Relaxed surfaces of PdSiSe (Pca21)

Miller indices refer to the conventional cell with roughly a = 5.9 Å, b = 5.9 Å, c = 5.9 Å. A slab's termination, or an adsorbate's site, needn't be the most stable one. Unless it was free, the lattice is the bulk crystal's, which may come from another functional.

A (010) slab (8 Pd, 8 Se and 8 Si atoms), relaxed in r2SCAN:
24
Lattice="5.8975 0 0 0 5.9589 0 0 0 24.7684" pbc="T T F"
Se 5.24 0.581 7.002
Se 2.292 2.399 7.002
Pd 5.89 3.051 7.97
Pd 2.941 5.887 7.97
Si 3.572 3.591 8.515
Si 0.623 5.347 8.515
Si 3.627 0.66 10.103
Si 0.679 2.319 10.103
Pd 5.881 0.097 10.721
Pd 2.932 2.882 10.721
Se 5.266 3.665 11.508
Se 2.317 5.273 11.508
Se 5.266 0.686 13.261
Se 2.317 2.293 13.261
Pd 5.881 3.077 14.047
Pd 2.932 5.862 14.047
Si 3.627 3.639 14.665
Si 0.679 5.299 14.665
Si 3.572 0.611 16.254
Si 0.623 2.368 16.254
Pd 5.89 0.072 16.799
Pd 2.941 2.908 16.799
Se 5.24 3.56 17.766
Se 2.292 5.378 17.766
